Relaxed point defects in LaSeF (P63/mmc)

Each is one defect in a periodic cell, named by the atoms that it adds and removes. Nearby atoms may have rearranged, and its site needn't be the most stable one. Unless it was free, the lattice is the bulk crystal's, which may come from another functional.

One F vacancy (F15La16Se16, charge +1), loosely relaxed in r2SCAN:
47
Lattice="-6.3344 -3.6571 -8.2473 -6.3344 -3.6571 8.2473 -10.5573 3.6571 0" pbc="T T T"
Se -16.892 -0.007 -8.232
F -8.48 -2.456 -6.208
F -12.668 -2.431 -6.208
La -14.773 -1.213 -6.179
La -10.561 -1.221 -6.189
Se -10.57 -3.665 -4.13
Se -12.646 -0.01 -4.128
Se -6.343 -3.568 -4.048
Se -8.374 -0.048 -4.048
La -10.59 -6.096 -2.072
F -12.682 -4.885 -2.063
La -12.687 -2.468 -2.071
La -8.559 -2.5 -2.071
La -16.884 -2.413 -2.073
F -19.029 -1.244 -2.065
F -14.761 -1.233 -2.065
F -10.596 -1.229 -2.061
La -14.656 1.169 -2.072
La -10.528 1.213 -2.066
F -12.621 2.437 -2.064
Se -6.341 -3.57 -0.077
Se -8.375 -0.053 -0.071
Se -4.303 -0.046 -0.083
Se -14.788 -3.654 0.012
Se -10.57 -3.663 0.008
Se -18.999 -3.632 0.005
Se -12.648 -0.008 0.007
F -14.774 1.215 2.041
La -12.68 -4.879 2.078
F -8.48 -2.457 2.086
F -21.108 -2.439 2.086
F -16.876 -2.43 2.062
F -12.668 -2.431 2.083
La -19.004 -1.222 2.084
La -14.779 -1.218 2.071
La -10.559 -1.217 2.082
La -6.342 -1.225 2.061
La -2.113 -1.219 2.056
F -10.544 1.229 2.063
Se -16.893 -0.008 4.109
Se -12.663 0.02 4.116
Se -8.455 0.004 4.109
Se -10.635 -3.703 4.205
La -8.447 -2.44 6.179
La -12.652 -2.316 6.183
F -14.781 -1.196 6.187
F -10.536 -1.181 6.185

One Se vacancy (F16La16Se15, charge +2), loosely relaxed in r2SCAN:
47
Lattice="-6.3344 -3.6571 -8.2473 -6.3344 -3.6571 8.2473 -10.5573 3.6571 0" pbc="T T T"
F -8.199 -2.581 -6.438
La -10.517 -1.233 -6.265
F -12.624 -2.447 -6.166
La -14.691 -1.258 -6.077
Se -10.567 -3.643 -4.13
Se -6.313 -3.645 -4.075
Se -8.446 -0.005 -4.128
Se -12.706 0.058 -4.132
La -21.03 -2.394 -2.172
La -10.575 1.116 -2.183
F -10.576 -1.263 -2.101
F -18.98 -1.207 -2.063
La -12.672 -2.478 -1.997
La -16.874 -2.42 -2.036
La -8.422 -2.436 -2.038
F -14.748 -1.23 -2.046
F -6.328 -1.189 -2.041
La -14.768 1.225 -2.013
F -12.668 -5.161 -1.83
F -12.372 2.607 -1.742
Se -19.012 -3.671 -0.002
Se -14.76 -3.686 -0.007
Se -10.571 -3.654 -0.001
Se -16.892 -0.002 -0.006
Se -12.656 -0.007 -0.009
Se -8.463 0.027 -0.004
Se -4.216 0.011 -0.009
F -10.847 -6.259 1.737
F -10.554 1.504 1.814
F -16.899 -2.472 2.029
F -8.479 -2.432 2.033
La -19.015 -1.23 2
La -14.807 -1.227 2.024
La -10.554 -1.181 1.988
La -6.354 -1.243 2.025
F -12.65 -2.396 2.09
F -14.802 1.204 2.05
La -12.652 -4.774 2.174
La -2.192 -1.266 2.156
Se -10.521 -3.719 4.116
Se -16.911 -0.013 4.063
Se -12.661 -0.017 4.119
Se -8.446 -0.003 4.119
La -8.535 -2.4 6.065
F -10.602 -1.214 6.154
La -12.709 -2.426 6.254
F -15.019 -1.081 6.418

One La vacancy (F16La15Se16, charge -3), relaxed in r2SCAN:
47
Lattice="-6.3344 -3.6571 -8.2473 -6.3344 -3.6571 8.2473 -10.5573 3.6571 0" pbc="T T T"
F -8.594 -2.52 -6.191
F -12.652 -2.426 -6.189
La -14.805 -1.168 -6.186
La -10.488 -1.208 -6.184
Se -14.743 -3.662 -4.118
Se -10.598 -3.682 -4.088
Se -16.892 -0.101 -4.091
Se -12.65 -0.029 -4.109
Se -8.54 0.057 -4.087
La -4.24 -2.43 -2.162
La -16.88 -2.43 -2.073
La -8.449 -2.438 -2.115
F -14.75 -1.2 -2.066
F -6.341 -1.22 -2.149
La -10.553 1.223 -2.072
F -12.68 2.428 -2.086
La -10.567 -6.088 -1.989
F -12.674 -4.88 -1.987
La -12.673 -2.457 -1.984
F -19.012 -1.231 -2.046
F -10.573 -1.222 -2.05
Se -10.464 -3.602 -0.053
Se -18.983 -3.686 -0.024
Se -14.869 -3.603 -0.044
Se -6.323 -3.618 -0.015
Se -12.686 0.033 -0.025
Se -8.414 -0.006 -0.016
Se -4.268 -0.022 -0.047
Se -10.554 3.549 -0.048
La -8.529 -4.877 2.068
F -20.993 -2.515 2.057
F -16.937 -2.404 2.054
F -8.434 -2.429 2.059
F -4.204 -2.428 2.057
F -12.676 -2.291 2.058
La -14.751 -1.263 2.062
La -10.602 -1.285 2.057
La -6.329 -1.214 2.065
La -2.069 -1.16 2.058
F -10.551 1.169 2.059
Se -6.323 -3.624 4.13
Se -12.683 0.033 4.137
Se -10.464 -3.601 4.167
La -12.668 -2.448 6.088
La -8.447 -2.438 6.213
F -14.747 -1.199 6.18
F -10.573 -1.219 6.159

One La vacancy (F16La15Se16, charge -2, atomic moments summing to 0.6 μB), relaxed in r2SCAN:
47
Lattice="-6.3344 -3.6571 -8.2473 -6.3344 -3.6571 8.2473 -10.5573 3.6571 0" pbc="T T T"
F -8.61 -2.528 -6.191
F -12.662 -2.429 -6.19
La -14.805 -1.174 -6.186
La -10.503 -1.216 -6.185
Se -14.745 -3.673 -4.114
Se -10.602 -3.681 -4.088
Se -16.891 -0.087 -4.101
Se -12.649 -0.03 -4.105
F -6.335 -1.214 -2.162
F -8.45 -4.872 -2.051
La -16.879 -2.431 -2.067
La -8.443 -2.429 -2.127
La -4.235 -2.431 -2.142
F -14.751 -1.201 -2.068
F -2.121 -1.222 -2.087
La -10.556 1.223 -2.067
La -10.557 -6.089 -2.007
F -12.664 -4.877 -1.974
La -12.669 -2.451 -1.999
F -10.566 -1.222 -2.049
Se -18.982 -3.684 -0.03
Se -14.857 -3.609 -0.034
Se -10.469 -3.603 -0.04
Se -6.333 -3.616 -0.02
Se -12.689 0.036 -0.029
Se -8.417 -0.01 -0.018
Se -4.267 -0.025 -0.047
Se -10.552 3.553 -0.038
F -16.936 -2.407 2.05
La -10.606 -1.274 2.048
La -8.521 -4.885 2.063
F -20.984 -2.521 2.057
F -8.44 -2.432 2.057
F -12.677 -2.279 2.057
La -14.757 -1.261 2.056
La -6.332 -1.218 2.063
La -2.083 -1.166 2.058
F -14.767 1.222 2.057
F -10.553 1.172 2.064
Se -6.331 -3.629 4.129
Se -12.679 0.032 4.144
Se -14.867 -3.601 4.15
Se -10.471 -3.605 4.151
La -12.666 -2.439 6.113
La -8.433 -2.437 6.234
F -14.751 -1.201 6.18
F -10.557 -1.226 6.164

One interstitial F atom (F17La16Se16, charge +1), loosely relaxed in r2SCAN:
49
Lattice="-6.3344 -3.6571 -8.2473 -6.3344 -3.6571 8.2473 -10.5573 3.6571 0" pbc="T T T"
La -10.576 -1.221 -6.254
F -12.669 -2.442 -6.206
F -8.471 -2.429 -6.231
La -14.788 -1.218 -6.23
Se -10.551 -3.656 -4.158
Se -6.351 -3.637 -4.161
Se -12.681 -0.004 -4.137
F -6.343 -1.117 -2.265
La -16.893 -2.497 -2.206
La -8.462 -2.355 -2.168
La -10.526 -6.039 -2.055
F -12.644 -4.831 -2.067
La -4.223 -2.362 -2.149
F -10.57 -1.195 -2.096
F -2.123 -1.197 -2.104
La -10.558 1.256 -2.071
F -8.357 -4.776 -2.022
La -12.692 -2.4 -2.046
F -14.866 -1.12 -2.031
F -6.36 -2.668 -0.482
Se -8.433 0.022 -0.054
Se -19.016 -3.643 -0.013
Se -14.769 -3.636 -0.02
Se -10.526 -3.634 -0.017
Se -12.688 0.015 -0.014
Se -4.24 0.013 -0.046
Se -16.908 -0.757 0.366
F -8.361 -2.451 1.936
F -4.281 -2.456 1.947
F -16.884 -2.374 1.922
La -12.706 -4.873 2.008
La -10.498 -1.198 1.984
La -6.318 -1.192 2.047
La -2.121 -1.207 2.006
F -10.553 1.227 2.022
F -10.621 -6.098 2.052
F -12.592 -2.443 2.067
La -8.584 -4.884 2.237
La -14.625 -1.224 2.245
Se -14.834 -3.642 4.079
Se -10.552 -3.582 4.103
Se -6.326 -3.627 4.134
Se -8.417 0.005 4.085
Se -12.643 0.063 4.109
F -14.776 -1.176 6.141
La -12.68 -2.375 6.183
La -8.408 -2.406 6.186
F -10.543 -1.22 6.154
Se -6.339 -3.638 8.219

One interstitial Se atom (F16La16Se17, charge -2), loosely relaxed in r2SCAN:
49
Lattice="-6.3344 -3.6571 -8.2473 -6.3344 -3.6571 8.2473 -10.5573 3.6571 0" pbc="T T T"
La -14.586 -1.293 -6.524
F -8.481 -2.396 -6.345
F -12.541 -2.54 -6.173
La -10.502 -1.251 -6.148
Se -16.662 0.025 -5.37
Se -12.73 0.012 -4.217
Se -8.42 -0.032 -4.152
Se -10.47 -3.669 -4.119
Se -6.534 -3.685 -2.964
La -12.696 -2.405 -2.187
F -10.658 -1.116 -2.157
La -10.548 1.28 -2.179
F -12.666 2.433 -2.165
La -10.579 -6.108 -2.141
F -12.664 -4.835 -2.145
F -14.718 -1.261 -1.988
La -16.877 -2.563 -1.866
La -4.218 -2.424 -1.927
F -6.319 -1.102 -1.91
La -8.61 -2.364 -1.811
F -8.629 -4.982 -1.661
Se -18.841 -3.859 -0.054
Se -14.767 -3.654 -0.045
Se -10.687 -3.454 -0.027
Se -12.678 -0.013 -0.048
Se -8.431 0.002 -0.041
Se -4.186 0.014 -0.038
Se -16.88 -0.008 0.184
F -20.899 -2.33 1.576
La -12.658 -4.754 1.783
F -10.544 1.102 1.827
La -12.645 2.425 1.843
F -16.865 -2.478 2.059
F -8.476 -2.423 2.059
F -12.696 -2.334 2.103
La -6.315 -1.279 2.093
La -18.949 -1.205 2.055
La -14.803 -1.189 2.092
La -10.569 -1.187 2.097
F -14.755 1.224 2.072
Se -10.587 -3.756 4.037
Se -16.875 0.001 4.079
Se -8.448 0.034 4.065
Se -12.613 0.097 4.122
La -12.63 -2.469 6.066
La -8.393 -2.469 6.066
F -10.501 -1.325 6.056
F -14.723 -1.233 6.104
Se -16.874 0.006 7.984

One interstitial La atom (F16La17Se16, charge +3), relaxed in r2SCAN:
49
Lattice="-6.3344 -3.6571 -8.2473 -6.3344 -3.6571 8.2473 -10.5573 3.6571 0" pbc="T T T"
F -12.675 -2.46 -6.145
F -8.416 -2.423 -6.098
La -10.511 -1.214 -6.148
La -14.758 -1.346 -5.908
Se -10.552 -3.408 -4.183
Se -12.693 -0.001 -4.087
Se -14.675 -3.749 -4.036
Se -16.956 -0.061 -4.026
F -12.249 -5.137 -2.029
La -16.88 -2.485 -2.017
La -12.649 -2.447 -2.034
La -8.465 -2.433 -2.026
F -19.409 -1.48 -2.025
F -14.783 -1.27 -2.019
F -10.558 -1.2 -2.034
F -6.363 -1.226 -2.029
La -14.795 1.191 -2.023
La -10.59 1.21 -2.02
F -12.698 2.402 -2.025
La -21.133 -2.452 -0.472
Se -14.668 -3.754 -0.015
Se -16.958 -0.055 -0.017
Se -12.689 -0.002 0.035
Se -4.214 -0.046 0.035
Se -8.45 0.11 -0.009
Se -18.768 -3.813 0.138
Se -10.549 -3.387 0.13
Se -10.805 3.492 0.116
F -21.168 -2.483 1.903
La -14.757 -1.357 1.853
La -6.416 -1.162 1.864
La -12.627 2.443 2.031
F -16.849 -2.453 2.053
F -12.674 -2.46 2.101
F -8.415 -2.424 2.056
La -10.5 -1.206 2.101
F -10.514 1.21 2.144
La -18.961 -1.215 2.166
La -12.754 -4.815 2.349
F -14.828 1.166 2.3
Se -17.141 -0.163 4.082
Se -12.411 -0.156 4.067
Se -10.547 -3.701 4.16
Se -14.791 -3.541 4.217
La -14.785 1.181 4.676
La -8.456 -2.491 6.22
La -12.651 -2.447 6.226
F -10.528 -1.258 6.234
F -14.776 -0.76 6.229

F in place of one Se atom (F17La16Se15, charge +1), loosely relaxed in r2SCAN:
48
Lattice="-6.3344 -3.6571 -8.2473 -6.3344 -3.6571 8.2473 -10.5573 3.6571 0" pbc="T T T"
F -8.288 -2.575 -6.419
F -12.687 -2.433 -6.175
La -10.53 -1.263 -6.225
La -14.762 -1.205 -6.21
Se -8.433 -0.057 -4.159
Se -10.58 -3.668 -4.127
Se -16.903 -0.011 -4.136
Se -12.69 0.012 -4.111
La -10.572 1.112 -2.164
La -8.438 -2.474 -2.068
La -16.919 -2.424 -2.065
La -12.697 -2.45 -2.057
F -19.053 -1.253 -2.05
F -10.57 -1.264 -2.089
F -14.789 -1.222 -2.062
F -6.342 -1.228 -2.055
F -12.738 -4.932 -1.999
La -4.223 -2.435 -2.031
La -10.635 -6.118 -1.884
F -12.477 2.536 -1.812
F -12.055 -6.801 -0.012
Se -18.984 -3.685 0.011
Se -14.794 -3.683 -0.02
Se -10.553 -3.62 0.002
Se -16.905 -0.015 -0.003
Se -12.685 -0.023 0
Se -8.473 -0.001 -0.01
Se -4.241 -0.013 -0.002
F -10.592 1.429 1.825
La -12.611 -4.902 1.966
F -21.103 -2.457 2.046
La -10.576 -1.197 2.025
La -6.365 -1.227 2.045
F -16.896 -2.474 2.067
F -12.663 -2.479 2.062
F -8.468 -2.435 2.067
La -14.794 -1.263 2.052
La -18.989 -1.217 2.071
F -14.831 1.178 2.065
La -2.219 -1.28 2.169
Se -10.548 -3.693 4.136
Se -16.906 -0.013 4.142
Se -12.691 -0.029 4.123
Se -8.498 0.028 4.089
La -8.531 -2.409 6.096
La -12.705 -2.458 6.197
F -10.599 -1.22 6.165
F -14.896 -1.221 6.304

F in place of one La atom (F17La15Se16, charge -2), loosely relaxed in r2SCAN:
48
Lattice="-6.3344 -3.6571 -8.2473 -6.3344 -3.6571 8.2473 -10.5573 3.6571 0" pbc="T T T"
Se -16.931 -0.067 -8.051
F -8.602 -2.582 -6.158
F -12.624 -2.454 -6.162
La -10.47 -1.223 -6.212
La -14.742 -1.229 -6.055
Se -14.73 -3.68 -4.087
Se -10.619 -3.705 -4.06
Se -16.866 -0.095 -4.052
Se -12.641 -0.048 -4.09
La -10.548 1.145 -2.218
La -8.425 -2.44 -2.103
La -4.22 -2.419 -2.103
F -19.002 -1.234 -2.054
F -10.565 -1.244 -2.077
F -6.341 -1.211 -2.104
La -10.524 -6.074 -2.019
La -16.871 -2.425 -2.044
F -14.713 -1.197 -2.025
F -12.608 2.451 -2.044
F -12.678 -4.961 -1.944
La -12.664 -2.493 -1.929
Se -10.412 -3.575 -0.062
Se -19.001 -3.697 -0.018
Se -14.903 -3.601 -0.047
Se -6.324 -3.622 -0.002
Se -4.261 -0.022 -0.03
Se -12.618 0.113 -0.014
Se -8.461 0.053 0
F -12.635 -5.638 0.626
F -12.679 -2.278 2.011
La -14.764 -1.285 2.045
La -10.604 -1.287 2.043
La -8.54 -4.89 2.058
F -20.973 -2.583 2.07
F -16.945 -2.421 2.063
F -8.436 -2.424 2.064
La -6.336 -1.237 2.051
F -14.786 1.196 2.074
F -10.549 1.181 2.098
La -2.134 -1.224 2.219
Se -14.841 -3.617 4.14
Se -6.332 -3.637 4.134
Se -10.482 -3.624 4.163
Se -12.711 -0.011 4.169
La -12.692 -2.447 6.141
La -8.508 -2.434 6.169
F -14.838 -1.186 6.24
F -10.595 -1.223 6.15

F in place of one La atom (F17La15Se16, charge -4), loosely relaxed in r2SCAN:
48
Lattice="-6.3344 -3.6571 -8.2473 -6.3344 -3.6571 8.2473 -10.5573 3.6571 0" pbc="T T T"
F -6.31 -3.6 -6.203
F -8.628 -2.451 -6.207
F -12.647 -2.413 -6.199
La -10.52 -1.182 -6.2
La -14.877 -1.078 -6.2
Se -10.567 -3.657 -4.109
Se -14.758 -3.605 -4.129
Se -12.688 -0.041 -4.132
Se -16.914 -0.096 -3.662
F -2.169 -1.24 -2.211
La -10.559 1.222 -2.21
La -10.579 -6.089 -2.078
F -12.671 -4.821 -2.083
La -4.252 -2.423 -2.08
F -10.583 -1.212 -2.074
F -6.34 -1.159 -2.071
La -12.667 -2.436 -1.989
La -8.449 -2.425 -2.036
F -14.711 -1.205 -1.975
F -8.505 -4.903 -1.934
La -16.889 -2.437 -1.949
Se -19.015 -3.704 -0.021
Se -14.837 -3.616 -0.023
Se -10.503 -3.572 -0.038
Se -8.427 0.047 -0.026
Se -4.238 0.005 -0.047
Se -12.658 0.077 -0.028
Se -6.325 -3.598 0.075
F -20.94 -2.436 2.038
F -16.944 -2.392 2.04
F -8.44 -2.368 2.046
F -4.18 -2.388 2.045
La -10.606 -1.252 2.041
La -1.981 -1.066 2.045
F -10.542 1.171 2.048
La -8.511 -4.817 2.052
F -12.682 -2.255 2.051
La -14.741 -1.223 2.051
La -6.306 -1.168 2.052
Se -6.326 -3.599 4.014
Se -14.853 -3.622 4.116
Se -10.498 -3.576 4.129
Se -12.649 0.085 4.119
La -12.657 -2.429 6.075
La -8.438 -2.431 6.136
F -14.694 -1.21 6.051
F -10.573 -1.216 6.159
Se -16.896 -0.113 7.744

F in place of one La atom (F17La15Se16, charge -1, atomic moments summing to 0.6 μB), loosely relaxed in r2SCAN:
48
Lattice="-6.3344 -3.6571 -8.2473 -6.3344 -3.6571 8.2473 -10.5573 3.6571 0" pbc="T T T"
Se -16.936 -0.051 -8.052
F -8.609 -2.578 -6.161
F -12.637 -2.457 -6.164
La -10.485 -1.238 -6.196
La -14.745 -1.236 -6.062
Se -10.624 -3.703 -4.057
Se -16.858 -0.071 -4.056
Se -12.64 -0.044 -4.085
La -10.548 1.152 -2.206
La -16.867 -2.433 -2.055
La -8.421 -2.428 -2.114
F -18.99 -1.217 -2.06
F -10.553 -1.24 -2.079
F -6.329 -1.21 -2.113
La -14.767 1.226 -2.085
La -10.517 -6.073 -2.032
La -12.657 -2.488 -1.961
F -14.717 -1.21 -2.021
F -12.608 2.458 -2.046
F -12.67 -4.954 -1.939
Se -18.99 -3.691 -0.026
Se -14.885 -3.609 -0.035
Se -10.418 -3.576 -0.048
Se -6.326 -3.627 -0.007
Se -8.466 0.041 -0.006
Se -4.261 -0.025 -0.035
Se -12.619 0.106 -0.02
F -12.625 -5.623 0.618
F -12.676 -2.269 2.015
La -10.607 -1.264 2.046
La -8.53 -4.911 2.059
F -20.973 -2.588 2.065
F -16.934 -2.43 2.061
F -8.451 -2.439 2.067
La -14.763 -1.276 2.055
La -6.35 -1.239 2.063
F -14.799 1.192 2.076
F -10.559 1.196 2.094
La -2.158 -1.218 2.216
Se -14.827 -3.62 4.131
Se -10.503 -3.644 4.145
Se -6.35 -3.643 4.135
Se -12.706 -0.012 4.174
Se -8.413 -0.042 4.164
La -12.693 -2.44 6.164
La -8.489 -2.428 6.188
F -14.841 -1.182 6.239
F -10.58 -1.235 6.153

F in place of one La atom (F17La15Se16, charge -3, atomic moments summing to 0.7 μB), loosely relaxed in r2SCAN:
48
Lattice="-6.3344 -3.6571 -8.2473 -6.3344 -3.6571 8.2473 -10.5573 3.6571 0" pbc="T T T"
La -14.82 -1.044 -6.265
F -12.7 -2.397 -6.214
La -10.505 -1.2 -6.173
F -8.644 -2.549 -6.098
Se -14.733 -3.621 -4.081
Se -16.911 -0.072 -4.07
Se -12.645 -0.132 -4.096
Se -10.677 -3.669 -4.03
F -2.208 -1.255 -2.289
La -4.272 -2.41 -2.17
La -10.594 1.158 -2.211
La -8.458 -2.414 -2.07
F -6.364 -1.2 -2.119
F -8.451 -4.862 -2.042
La -16.857 -2.407 -2.022
F -14.751 -1.171 -2.021
F -10.583 -1.235 -2.033
La -10.53 -6.061 -1.929
La -12.693 -2.482 -1.925
F -12.685 -4.959 -1.845
Se -11.22 3.228 -0.097
Se -18.814 -3.641 0.025
Se -14.859 -3.605 -0.006
Se -6.333 -3.588 0.008
Se -10.435 -3.543 -0.008
Se -8.466 0.046 -0.005
Se -4.311 -0.014 -0.036
Se -12.704 0.119 -0.015
F -21.656 -3.174 0.158
F -12.687 -2.222 2.016
La -8.503 -4.819 2.113
F -16.927 -2.369 2.127
F -8.444 -2.376 2.089
F -4.271 -2.428 2.107
La -14.772 -1.251 2.062
La -10.61 -1.219 2.069
La -6.371 -1.159 2.066
F -10.558 1.21 2.149
La -2.193 -1.203 2.301
F -20.928 -2.422 2.36
Se -14.829 -3.594 4.158
Se -6.34 -3.592 4.151
Se -10.562 -3.51 4.156
Se -12.727 0.007 4.2
La -8.539 -2.396 6.14
La -12.709 -2.421 6.166
F -10.612 -1.177 6.173
F -14.838 -1.166 6.29

Se in place of one F atom (F15La16Se17, charge -1), loosely relaxed in r2SCAN:
48
Lattice="-6.3344 -3.6571 -8.2473 -6.3344 -3.6571 8.2473 -10.5573 3.6571 0" pbc="T T T"
Se -6.327 -3.638 -8.193
F -12.664 -2.432 -6.202
La -14.803 -1.238 -6.187
La -10.568 -1.195 -6.201
F -8.444 -2.433 -6.067
Se -16.91 -0.388 -4.2
Se -10.587 -3.675 -4.116
Se -12.654 -0.027 -4.116
Se -6.333 -1.227 -2.814
La -10.607 -6.099 -2.037
F -12.672 -4.881 -2.041
La -12.689 -2.481 -2.038
La -8.618 -2.542 -1.987
La -16.882 -2.423 -2.035
F -19.056 -1.27 -1.993
F -14.75 -1.276 -2.034
F -10.62 -1.246 -2.005
La -14.604 1.127 -2.018
La -10.539 1.212 -2.041
F -12.597 2.435 -2.011
Se -19.06 -3.611 0.043
Se -6.302 -3.628 -0.04
Se -12.646 -0.072 0.039
Se -8.408 0.013 -0.045
Se -4.205 0.007 0.001
Se -14.755 -3.671 0.053
Se -10.646 -3.711 0.081
F -16.972 -2.39 1.926
F -8.377 -2.399 1.898
F -10.55 1.128 1.942
La -6.307 -1.204 2.02
F -14.77 1.221 2.049
La -12.644 2.423 2.045
La -8.461 -4.836 2.069
La -14.814 -1.227 2.057
La -10.533 -1.243 2.06
F -10.583 -6.082 2.224
F -12.679 -2.463 2.203
La -12.684 -4.883 2.372
Se -15.115 -3.48 4.04
Se -6.33 -3.627 4.107
Se -10.233 -3.446 4.07
Se -12.684 0.027 4.13
Se -8.406 -0.006 4.111
La -8.419 -2.427 6.222
La -12.655 -2.243 6.207
F -14.81 -1.167 6.202
F -10.52 -1.155 6.243

Se in place of one La atom (F16La15Se17, charge +1), loosely relaxed in r2SCAN:
48
Lattice="-6.3344 -3.6571 -8.2473 -6.3344 -3.6571 8.2473 -10.5573 3.6571 0" pbc="T T T"
F -12.686 -2.457 -6.184
F -8.573 -2.503 -6.129
La -10.562 -1.274 -6.146
La -14.766 -1.209 -6.147
Se -10.615 -3.69 -4.132
Se -16.872 -0.08 -4.093
Se -12.639 -0.046 -4.074
La -8.313 -2.373 -2.267
La -21.141 -2.46 -2.159
La -12.69 -2.45 -2.166
F -12.711 -4.898 -2.099
La -16.995 -2.344 -2.112
F -6.286 -1.187 -2.114
La -10.546 1.069 -2.113
La -14.759 1.219 -2.055
F -8.595 -4.762 -1.95
F -10.524 -1.41 -1.951
F -14.802 -1.348 -1.953
F -12.542 2.437 -1.95
Se -19 -3.658 -0.024
Se -6.349 -3.662 -0.03
Se -12.668 -0.007 -0.02
Se -8.464 -0.011 -0.024
Se -4.243 -0.011 -0.018
Se -12.694 -7.004 0.14
Se -14.524 -3.812 0.138
Se -10.872 -3.843 0.142
Se -12.693 -4.893 1.199
F -8.55 -2.494 1.921
F -16.844 -2.491 1.964
La -6.39 -1.26 1.998
F -10.582 1.283 1.969
F -20.978 -2.535 2.127
F -4.235 -2.442 2.062
F -12.675 -2.283 2.144
La -19.007 -1.274 2.115
La -14.755 -1.209 2.119
La -10.608 -1.198 2.119
La -2.16 -1.185 2.11
Se -16.908 -0.022 4.09
Se -8.484 0.004 4.094
Se -14.849 -3.599 4.161
Se -10.501 -3.632 4.17
Se -12.691 0.049 4.174
La -8.513 -2.484 6.044
La -12.655 -2.414 6.19
F -14.899 -1.173 6.302
F -10.499 -1.119 6.277

Se in place of one La atom (F16La15Se17, charge -1), loosely relaxed in r2SCAN:
48
Lattice="-6.3344 -3.6571 -8.2473 -6.3344 -3.6571 8.2473 -10.5573 3.6571 0" pbc="T T T"
La -14.735 -1.233 -6.296
F -12.637 -2.437 -6.194
F -8.561 -2.5 -6.144
La -10.501 -1.209 -6.145
Se -6.199 -3.497 -4.277
Se -10.583 -3.671 -4.098
Se -12.697 -0.015 -4.101
F -18.885 -1.177 -2.166
F -2.228 -1.118 -2.171
La -8.506 -2.378 -2.084
F -14.853 -1.2 -2.121
F -6.359 -1.215 -2.123
La -10.628 1.288 -2.071
La -10.509 -6.055 -2.02
F -12.624 -4.847 -1.98
La -16.858 -2.54 -2.034
La -12.673 -2.425 -2.046
F -10.609 -1.189 -2.02
La -14.78 1.207 -2.002
Se -18.882 -3.731 -0.122
Se -10.437 -3.594 -0.08
Se -14.842 -3.617 -0.032
Se -6.333 -3.621 -0.016
Se -12.707 0.037 -0.027
Se -8.429 -0.011 -0.005
Se -4.264 -0.008 -0.027
Se -10.583 3.569 -0.033
F -20.792 -2.625 1.841
La -18.985 -1.233 1.947
F -16.912 -2.415 2.017
La -10.603 -1.226 1.985
La -2.127 -1.174 1.996
F -8.492 -2.443 2.129
F -4.222 -2.436 2.061
F -12.674 -2.294 2.053
La -14.766 -1.247 2.092
La -6.347 -1.226 2.084
F -10.566 1.225 2.093
Se -12.515 -5.019 2.948
Se -10.698 -3.892 3.94
Se -6.363 -3.588 4.14
Se -12.648 0.04 4.122
Se -8.441 -0.01 4.129
Se -15.058 -3.463 4.241
F -10.524 -1.388 6.012
La -12.737 -2.441 6.118
F -14.761 -1.151 6.22
La -8.343 -2.381 6.349

Se in place of one La atom (F16La15Se17, charge -3), loosely relaxed in r2SCAN:
48
Lattice="-6.3344 -3.6571 -8.2473 -6.3344 -3.6571 8.2473 -10.5573 3.6571 0" pbc="T T T"
F -8.62 -2.537 -6.184
F -12.688 -2.437 -6.151
La -14.844 -1.153 -6.188
La -10.529 -1.246 -6.185
Se -10.635 -3.706 -4.079
Se -14.884 -3.533 -4.093
Se -16.948 -0.105 -4.066
Se -12.671 -0.09 -4.055
Se -8.565 0.008 -4.06
F -12.894 -5.005 -2.377
La -8.434 -2.431 -2.232
La -12.815 -2.501 -2.053
La -4.282 -2.466 -2.086
F -6.364 -1.235 -2.105
F -12.735 2.365 -2.089
F -8.608 -4.872 -1.977
La -21.256 -2.526 -2.027
La -17.004 -2.418 -2.012
F -10.625 -1.369 -1.966
F -14.852 -1.198 -2.011
La -10.602 1.108 -2.004
Se -15.005 -3.656 -0.081
Se -10.665 3.448 -0.076
Se -19.05 -3.694 0.013
Se -6.333 -3.622 0.049
Se -12.725 -0.023 0.007
Se -8.412 -0.012 0.043
Se -4.312 -0.047 -0.014
Se -11.781 -4.325 0.093
Se -9.785 -3.252 0.314
F -16.914 -2.486 2.061
La -14.748 -1.312 2.06
La -6.324 -1.218 2.111
La -2.118 -1.18 2.059
F -14.784 1.199 2.092
F -10.612 1.211 2.066
F -20.969 -2.527 2.15
F -12.654 -2.26 2.152
La -19.001 -1.284 2.292
La -10.587 -1.194 2.264
F -8.311 -2.356 2.403
Se -10.539 -3.649 4.205
Se -16.824 -0.148 4.158
Se -12.748 0.045 4.19
La -12.724 -2.468 6.152
La -8.559 -2.503 6.204
F -14.793 -1.275 6.24
F -10.658 -1.24 6.154

Se in place of one La atom (F16La15Se17, charge -5), relaxed in r2SCAN:
48
Lattice="-6.3344 -3.6571 -8.2473 -6.3344 -3.6571 8.2473 -10.5573 3.6571 0" pbc="T T T"
F -8.597 -2.484 -6.164
La -10.549 -1.251 -6.188
La -14.813 -1.219 -6.159
F -12.681 -2.454 -6.143
Se -16.848 -0.129 -4.079
Se -10.62 -3.69 -4.032
Se -12.669 -0.087 -4.016
Se -8.995 -0.177 -3.853
F -6.334 -1.266 -2.234
La -16.889 -2.496 -2.111
La -4.207 -2.426 -2.109
F -18.956 -1.29 -2.139
La -21.076 -2.509 -1.988
La -8.463 -2.496 -2.035
F -14.753 -1.233 -1.989
F -12.603 2.435 -1.982
F -12.637 -4.908 -1.921
La -12.712 -2.507 -1.947
La -10.594 1.17 -1.871
F -10.692 -1.302 -1.633
Se -15.055 -3.692 -0.084
Se -10.155 -3.913 -0.026
Se -18.983 -3.749 -0.045
Se -6.297 -3.632 -0.019
Se -8.359 -0.035 -0.016
Se -4.318 0.006 -0.041
Se -10.479 3.583 0.022
Se -12.846 0.401 0.104
F -12.389 -2.252 0.23
La -10.666 -1.449 1.866
F -8.409 -2.45 2.045
La -14.786 -1.224 2.038
F -10.527 1.102 2.042
F -20.942 -2.583 2.147
F -16.904 -2.451 2.072
F -4.268 -2.366 2.132
La -19.01 -1.289 2.112
La -6.352 -1.23 2.076
La -2.063 -1.122 2.112
Se -12.79 -3.11 2.82
Se -8.424 -0.056 4.145
Se -12.704 0.121 4.068
Se -16.828 -0.001 4.16
Se -10.098 -3.681 4.267
La -12.685 -2.547 5.745
F -10.636 -1.276 6.026
F -14.732 -1.284 6.123
La -8.42 -2.447 6.312
